Relaxed surfaces of Mg4Te3S (Pmm2)

Miller indices refer to the conventional cell with roughly a = 4.5 Å, b = 9.0 Å, c = 6.3 Å. A slab's termination, or an adsorbate's site, needn't be the most stable one. Unless it was free, the lattice is the bulk crystal's, which may come from another functional.

A (010) slab (8 Mg, 2 S and 6 Te atoms), relaxed in r2SCAN+rVV10 with the first 7 atoms held:
16
Lattice="4.4134 0 0 0 6.1707 0 0 0 29.7507" pbc="T T F"
Te 0 1.484 11.348
Mg 0 0.043 13.699
Te 2.207 4.546 13.699
Te 0 1.484 16.051
Mg 2.207 3.148 16.133
S 2.207 4.588 18.145
Mg 0 5.829 18.145
Te 0 1.35 6.918
Mg 2.207 2.678 7.761
Mg 0 5.862 9.14
S 2.207 4.576 9.295
Mg 2.207 3.161 11.318
Te 0 1.505 20.231
Mg 2.207 3.2 20.22
Mg 0 5.814 22.216
Te 2.207 4.37 22.751

A (010) slab (16 Mg, 4 S and 12 Te atoms), relaxed in r2SCAN+rVV10:
32
Lattice="4.4134 0 0 0 12.3415 0 0 0 32.1025" pbc="T T F"
Te 2.207 10.519 7.004
Mg 0 11.871 7.539
Te 0 7.466 9.277
Te 0 1.633 9.366
Mg 2.207 9.097 9.471
Mg 2.207 2.983 10.213
S 2.207 10.799 11.457
Mg 0 12.01 11.514
Mg 0 6.049 11.561
S 2.207 4.733 11.804
Mg 2.207 9.424 13.507
Te 0 1.575 13.599
Te 0 7.781 13.741
Mg 2.207 3.276 13.79
Te 2.207 10.855 15.932
Mg 0 0.181 16.005
Mg 0 6.351 16.097
Te 2.207 4.685 16.17
Mg 2.207 9.446 18.313
Te 0 1.61 18.361
Te 0 7.746 18.503
Mg 2.207 3.253 18.596
S 2.207 10.904 20.298
Mg 0 12.22 20.541
S 2.207 4.629 20.646
Mg 0 5.839 20.588
Mg 2.207 9.154 21.889
Mg 2.207 2.926 22.631
Te 0 7.803 22.737
Te 0 1.295 22.826
Mg 0 5.7 24.563
Te 2.207 4.348 25.099

A (100) slab (12 Mg, 3 S and 9 Te atoms), relaxed in r2SCAN+rVV10 with the first 8 atoms held:
24
Lattice="6.1707 0 0 0 8.8913 0 0 0 25.3536" pbc="T T F"
Mg 0.043 0 11.573
Te 1.484 2.352 11.573
Mg 5.829 4.446 11.573
Te 1.484 6.539 11.573
Te 4.546 0 13.78
Mg 3.148 2.434 13.78
S 4.588 4.446 13.78
Mg 3.148 6.458 13.78
Te 1.61 2.345 6.921
Te 1.61 6.546 6.921
Mg 0.466 0 7.614
Mg 0.144 4.446 7.817
Mg 3.088 2.417 9.253
Mg 3.088 6.474 9.253
Te 4.53 0 9.359
S 4.528 4.446 9.471
Mg 5.901 4.446 15.916
Te 1.477 2.287 15.999
Te 1.477 6.604 15.999
Mg 6.098 0 16.121
Mg 3.531 2.344 17.806
Mg 3.531 6.547 17.806
S 4.626 4.446 17.967
Te 4.728 0 18.542

A (122) slab (20 Mg, 5 S and 15 Te atoms), relaxed in r2SCAN+rVV10 with the first 8 atoms held:
40
Lattice="10.7699 0 0 -3.5356 10.229 0 0 0 23.504" pbc="T T F"
Mg -0.196 4.003 11.556
Mg 7.229 6.213 11.74
Te 4.467 6.333 11.693
Te 0.878 9.012 11.741
Te 0.85 1.443 11.821
S 8.055 3.88 11.771
Mg 3.642 8.961 11.83
Mg 3.612 1.465 11.948
Te 0.861 8.695 7.049
Te 0.857 1.344 7.114
Te 7.984 3.821 7.208
S 4.29 6.341 7.511
Mg 3.43 0.878 7.82
Mg 3.437 8.524 7.827
Mg -0.155 3.753 7.863
Mg 6.616 6.062 7.867
Mg 3.313 5.181 9.399
Mg 0.082 7.524 9.433
Mg 0.07 0.122 9.474
Te 8.083 7.672 9.533
Te 8.07 0.095 9.575
Te 4.487 2.666 9.601
S 0.818 5.155 9.591
Mg 7.269 2.774 9.667
Mg 7.051 2.755 13.837
S 4.528 2.658 13.897
Te 0.86 5.192 13.859
Te 8.036 0.136 14.046
Mg 3.637 4.982 14.009
Te 8.014 7.702 13.986
Mg 0.011 7.82 14.139
Mg 0.047 0.152 14.177
Mg 3.36 1.277 15.545
Mg -0.219 3.405 15.619
Mg 3.293 8.642 15.8
Mg 6.904 6.071 15.865
S 1.02 1.42 15.979
Te 7.94 3.629 16.328
Te 4.266 6.186 16.443
Te 0.722 9.112 16.471

A (101) slab (12 Mg, 3 S and 9 Te atoms), relaxed in r2SCAN+rVV10 with the first 12 atoms held:
24
Lattice="7.5866 0 0 0 8.8913 0 0 0 24.8656" pbc="T T F"
Mg 4.742 4.446 10.526
Mg 5.054 0 10.75
Mg 1.277 2.434 10.761
Mg 1.277 6.458 10.761
Te 2.414 0 11.574
Te 6.226 2.352 11.588
S 2.448 4.446 11.599
Te 6.226 6.539 11.588
Mg 2.174 4.446 14.116
Mg 2.487 0 14.34
Mg 6.296 2.434 14.351
Mg 6.296 6.458 14.351
Mg 3.808 2.435 7.795
Mg 3.808 6.456 7.795
Mg 0.329 0 7.94
Te 5.125 0 7.885
Te 1.141 2.528 7.961
Te 1.141 6.364 7.961
S 5 4.446 8.141
Te 7.462 0 15.25
S 7.334 4.446 15.27
Te 3.623 2.364 15.408
Te 3.623 6.527 15.408
Mg 5.097 4.446 16.265
